Relaxed surfaces of HfCoCu (Cmcm)

Miller indices refer to the conventional cell with roughly a = 4.0 Å, b = 8.8 Å, c = 5.0 Å. A slab's termination, or an adsorbate's site, needn't be the most stable one. Unless it was free, the lattice is the bulk crystal's, which may come from another functional.

A (130) slab (8 Co, 8 Cu and 8 Hf atoms), relaxed in r2SCAN:
24
Lattice="4.9225 0 0 0 7.3489 0 0 0 23.0198" pbc="T T F"
Co 1.231 4.176 7.585
Hf 1.231 1.644 7.913
Cu 2.48 6.302 7.994
Cu 4.903 6.302 7.994
Hf 3.692 3.693 8.339
Co 3.692 1.072 8.49
Co 1.231 0.025 9.848
Hf 1.231 4.713 10.019
Cu 2.47 2.086 10.389
Cu 4.914 2.086 10.389
Hf 3.692 6.805 10.587
Co 3.692 4.17 10.819
Co 1.231 3.226 12.201
Hf 1.231 0.591 12.433
Cu 0.008 5.31 12.631
Cu 2.453 5.31 12.631
Hf 3.692 2.683 13.001
Co 3.692 0.022 13.172
Co 1.231 6.324 14.529
Hf 1.231 3.703 14.681
Cu 0.019 1.094 15.026
Cu 2.442 1.094 15.026
Hf 3.692 5.752 15.107
Co 3.692 3.22 15.434

A (130) slab with H added as an adsorbate (16 Co, 16 Cu, 1 H and 16 Hf atoms), relaxed in r2SCAN with the first 24 atoms held:
49
Lattice="4.9225 7.3489 0 -4.9225 7.3489 0 0 0 23.0198" pbc="T T F"
Co 1.231 4.176 6.335
Co 1.231 11.525 6.335
Cu -2.442 6.302 6.744
Cu -0.019 6.302 6.744
Cu 2.48 6.302 6.744
Hf -3.692 8.992 6.663
Hf 1.231 8.992 6.663
Cu -0.019 13.651 6.744
Hf -1.231 3.693 7.089
Hf -1.231 11.042 7.089
Co -1.231 8.421 7.24
Co 3.692 8.421 7.24
Co -3.692 7.374 8.598
Co 1.231 7.374 8.598
Hf 1.231 4.713 8.769
Hf 1.231 12.062 8.769
Cu -0.008 2.086 9.139
Cu -2.453 9.435 9.139
Cu -0.008 9.435 9.139
Cu 2.47 9.435 9.139
Hf -1.231 6.805 9.337
Hf 3.692 6.805 9.337
Co -1.231 4.17 9.569
Co -1.231 11.519 9.569
Co 1.223 10.578 10.95
Co 1.242 3.222 10.961
Hf -3.701 7.943 11.18
Hf 1.231 7.942 11.167
Cu -2.473 5.309 11.379
Cu 0.007 5.302 11.383
Cu 2.451 5.304 11.396
Cu 0 12.659 11.389
Hf -1.225 2.69 11.75
Hf -1.232 10.02 11.761
Co -1.229 7.365 11.905
Co 3.685 7.397 11.888
Co 1.205 6.372 13.247
Co -3.696 6.333 13.271
Hf 1.239 11.049 13.426
Hf 1.23 3.737 13.473
Cu 0.014 1.101 13.774
Cu -2.482 8.435 13.764
Cu 2.445 8.446 13.771
Cu 0.01 8.508 13.763
Hf -1.234 5.771 13.861
Hf 3.684 5.774 13.857
Co -1.225 3.233 14.182
Co -1.252 10.574 14.256
H 2.708 4.269 15.026

A (130) slab with H added as an adsorbate (16 Co, 16 Cu, 1 H and 16 Hf atoms), relaxed in r2SCAN with the first 24 atoms held:
49
Lattice="4.9225 7.3489 0 -4.9225 7.3489 0 0 0 23.0198" pbc="T T F"
Co 1.231 4.176 6.335
Co 1.231 11.525 6.335
Cu -2.442 6.302 6.744
Cu -0.019 6.302 6.744
Cu 2.48 6.302 6.744
Hf -3.692 8.992 6.663
Hf 1.231 8.992 6.663
Cu -0.019 13.651 6.744
Hf -1.231 3.693 7.089
Hf -1.231 11.042 7.089
Co -1.231 8.421 7.24
Co 3.692 8.421 7.24
Co -3.692 7.374 8.598
Co 1.231 7.374 8.598
Hf 1.231 4.713 8.769
Hf 1.231 12.062 8.769
Cu -0.008 2.086 9.139
Cu -2.453 9.435 9.139
Cu -0.008 9.435 9.139
Cu 2.47 9.435 9.139
Hf -1.231 6.805 9.337
Hf 3.692 6.805 9.337
Co -1.231 4.17 9.569
Co -1.231 11.519 9.569
Co 1.231 10.57 10.94
Co 1.226 3.22 10.951
Hf -3.69 7.933 11.177
Hf 1.236 7.93 11.169
Cu -2.465 5.302 11.377
Cu 0.009 5.307 11.398
Cu 2.447 5.304 11.394
Cu 0.009 12.65 11.38
Hf -1.236 2.664 11.752
Hf -1.234 10.022 11.75
Co -1.213 7.356 11.925
Co 3.695 7.365 11.911
Co -3.671 6.319 13.266
Hf 1.221 3.685 13.43
Co 1.194 6.309 13.353
Hf 1.241 11.045 13.421
Cu 0.023 1.081 13.767
Hf 3.693 5.725 13.839
Cu -2.477 8.437 13.774
Cu 2.444 8.432 13.792
Cu 0.004 8.471 13.751
Hf -1.234 5.739 13.873
Co -1.235 3.206 14.179
Co -1.226 10.57 14.175
H 1.96 6.712 14.676

A (130) slab with H added as an adsorbate (16 Co, 16 Cu, 1 H and 16 Hf atoms), relaxed in r2SCAN with the first 24 atoms held:
49
Lattice="4.9225 7.3489 0 -4.9225 7.3489 0 0 0 23.0198" pbc="T T F"
Co 1.231 4.176 6.335
Co 1.231 11.525 6.335
Cu -2.442 6.302 6.744
Cu -0.019 6.302 6.744
Cu 2.48 6.302 6.744
Hf -3.692 8.992 6.663
Hf 1.231 8.992 6.663
Cu -0.019 13.651 6.744
Hf -1.231 3.693 7.089
Hf -1.231 11.042 7.089
Co -1.231 8.421 7.24
Co 3.692 8.421 7.24
Co -3.692 7.374 8.598
Co 1.231 7.374 8.598
Hf 1.231 4.713 8.769
Hf 1.231 12.062 8.769
Cu -0.008 2.086 9.139
Cu -2.453 9.435 9.139
Cu -0.008 9.435 9.139
Cu 2.47 9.435 9.139
Hf -1.231 6.805 9.337
Hf 3.692 6.805 9.337
Co -1.231 4.17 9.569
Co -1.231 11.519 9.569
Co 1.231 10.571 10.942
Co 1.231 3.211 10.956
Hf -3.692 7.927 11.191
Hf 1.231 7.935 11.159
Cu -2.463 5.301 11.391
Cu 0.014 5.299 11.383
Cu 2.448 5.299 11.383
Cu 0.002 12.65 11.391
Hf -1.228 2.665 11.748
Hf -1.233 10.014 11.748
Co -1.206 7.351 11.933
Co 3.667 7.351 11.933
Co -3.692 6.321 13.274
Co 1.231 6.266 13.335
Hf 1.231 3.667 13.447
Hf 1.231 11.056 13.423
Cu 0.013 1.07 13.779
Cu -2.474 8.419 13.779
Cu 0.025 8.442 13.756
Cu 2.437 8.442 13.756
Hf -1.2 5.713 13.87
Hf 3.661 5.713 13.87
Co -1.247 3.192 14.179
Co -1.214 10.541 14.179
H 1.231 5.526 14.719

A (130) slab with CO added as an adsorbate (1 C, 16 Co, 16 Cu, 16 Hf and 1 O atoms), relaxed in r2SCAN with the first 24 atoms held:
50
Lattice="4.9225 7.3489 0 -4.9225 7.3489 0 0 0 23.0198" pbc="T T F"
Co 1.231 4.176 6.335
Co 1.231 11.525 6.335
Cu -2.442 6.302 6.744
Cu -0.019 6.302 6.744
Cu 2.48 6.302 6.744
Hf -3.692 8.992 6.663
Hf 1.231 8.992 6.663
Cu -0.019 13.651 6.744
Hf -1.231 3.693 7.089
Hf -1.231 11.042 7.089
Co -1.231 8.421 7.24
Co 3.692 8.421 7.24
Co -3.692 7.374 8.598
Co 1.231 7.374 8.598
Hf 1.231 4.713 8.769
Hf 1.231 12.062 8.769
Cu -0.008 2.086 9.139
Cu -2.453 9.435 9.139
Cu -0.008 9.435 9.139
Cu 2.47 9.435 9.139
Hf -1.231 6.805 9.337
Hf 3.692 6.805 9.337
Co -1.231 4.17 9.569
Co -1.231 11.519 9.569
Co 1.233 3.209 10.948
Co 1.234 10.56 10.93
Hf 1.238 7.921 11.144
Hf -3.702 7.916 11.17
Cu -2.462 5.288 11.378
Cu 0.01 5.29 11.396
Cu 2.457 5.298 11.438
Cu 0.003 12.636 11.391
Hf -1.221 2.648 11.732
Hf -1.229 9.99 11.73
Co -1.194 7.319 11.954
Co 3.672 7.328 11.954
Co -3.662 6.31 13.257
Hf 1.235 3.655 13.403
Co 1.162 6.309 13.38
Hf 1.246 11.031 13.397
Cu 0.006 8.476 13.742
Cu 2.438 8.471 13.711
Cu 0.028 1.07 13.763
Cu -2.478 8.424 13.76
Hf -1.271 5.697 13.902
Hf 3.796 5.684 13.983
Co -1.207 10.541 14.141
Co -1.229 3.185 14.163
C 1.7 6.283 14.974
O 2.503 6.207 15.883

A (130) slab with CO added as an adsorbate (1 C, 16 Co, 16 Cu, 16 Hf and 1 O atoms), relaxed in r2SCAN with the first 24 atoms held:
50
Lattice="4.9225 7.3489 0 -4.9225 7.3489 0 0 0 23.0198" pbc="T T F"
Co 1.231 4.176 6.335
Co 1.231 11.525 6.335
Cu -2.442 6.302 6.744
Cu -0.019 6.302 6.744
Cu 2.48 6.302 6.744
Hf -3.692 8.992 6.663
Hf 1.231 8.992 6.663
Cu -0.019 13.651 6.744
Hf -1.231 3.693 7.089
Hf -1.231 11.042 7.089
Co -1.231 8.421 7.24
Co 3.692 8.421 7.24
Co -3.692 7.374 8.598
Co 1.231 7.374 8.598
Hf 1.231 4.713 8.769
Hf 1.231 12.062 8.769
Cu -0.008 2.086 9.139
Cu -2.453 9.435 9.139
Cu -0.008 9.435 9.139
Cu 2.47 9.435 9.139
Hf -1.231 6.805 9.337
Hf 3.692 6.805 9.337
Co -1.231 4.17 9.569
Co -1.231 11.519 9.569
Co 1.231 10.559 10.937
Co 1.231 3.213 10.952
Hf -3.692 7.921 11.173
Hf 1.231 7.922 11.154
Cu -2.464 5.29 11.379
Cu 0.013 5.297 11.418
Cu 2.449 5.297 11.418
Cu 0.003 12.639 11.379
Hf -1.228 2.652 11.737
Hf -1.234 10 11.737
Co -1.205 7.335 11.94
Co 3.667 7.335 11.94
Co -3.692 6.302 13.263
Hf 1.23 3.634 13.415
Hf 1.23 11.029 13.41
Co 1.231 6.274 13.454
Cu 0.013 8.459 13.735
Cu 2.448 8.459 13.734
Cu 0.019 1.06 13.77
Cu -2.481 8.41 13.769
Hf -1.276 5.693 13.875
Hf 3.736 5.693 13.875
Co -1.243 3.186 14.165
Co -1.219 10.535 14.165
C 1.226 6.178 15.158
O 1.221 6.13 16.33
